Crystal record: K2PbBi2 (Ibam)

K2PbBi2 was derived from Cs2SnSb2 (Ibam; itself a constructed crystal) by replacing Sn by Pb, then replacing Cs by K, then replacing Sb by Bi.

Method
We optimised the atoms and lattice with plane-wave r2SCAN in our DFT code, keeping the symmetry. We then ran SCAN (VASP) on the result. For comparison we relaxed it with PBEsol (our DFT code) and the machine-learned potential PET-MAD-S 1.6.

Computing times, on virtual CPUs of a shared AMD EPYC server
Method | k-points | One run
r2SCAN (our DFT code) | 6×6×6 | 77 s on 2 CPUs
PBEsol (our DFT code) | 6×6×6 | 83 s on 1 CPU
SCAN (VASP) | 6×6×6 | not given
HISS (our DFT code) | 6×6×6 | 65 s on 16 CPUs
HSE06 (our DFT code) | 6×6×6 | 58 s on 16 CPUs
PET-MAD-S 1.6 | n/a | under 1 s on 1 CPU
One run is the wall time to compute the 10-atom cell from scratch, at fixed geometry with those k-points, plus any analysis of its bands, orbitals and charges, which differs between methods.

The density of states is a broadened average over interpolated bands, and can be 20% or more from the value at the Fermi level itself.

Structure
The crystal is orthorhombic (Ibam). Its primitive cell in extended XYZ format, in Å:
10
Lattice="-3.8277 7.3675 3.9009 3.8277 -7.3675 3.9009 3.8277 7.3675 -3.9009" pbc="T T T"
Pb 0 0 5.851
Pb 0 0 1.95
Bi 1.471 1.771 3.901
Bi 2.356 5.596 0
Bi -2.356 5.596 3.901
Bi 6.184 1.771 0
K 1.341 5.414 3.901
K 2.487 1.953 0
K 1.341 9.321 0
K 2.487 -1.953 3.901

Properties
Property | Method and value
Formation energy (eV/atom) | r2SCAN gives −0.306, PBEsol gives −0.165, PET-MAD-S 1.6 gives −0.342
Volume per atom (Å³) | r2SCAN gives 44.00, PBEsol gives 42.47, PET-MAD-S 1.6 gives 44.85
Bulk modulus (GPa) | PET-MAD-S 1.6 gives 13
Density of states within 0.4 eV of E_F (states/eV per atom) | r2SCAN gives 0.45, PBEsol gives 0.56, SCAN gives 0.53

It has no band gap in r2SCAN, and the states at the Fermi level are mainly Bi p. VdW-DF2 in the program VASP disagrees on the density of states within 0.4 eV of E_F, giving 0.82 states/eV per atom.

Stability
At 0 K, r2SCAN finds no imaginary vibration at the zone centre.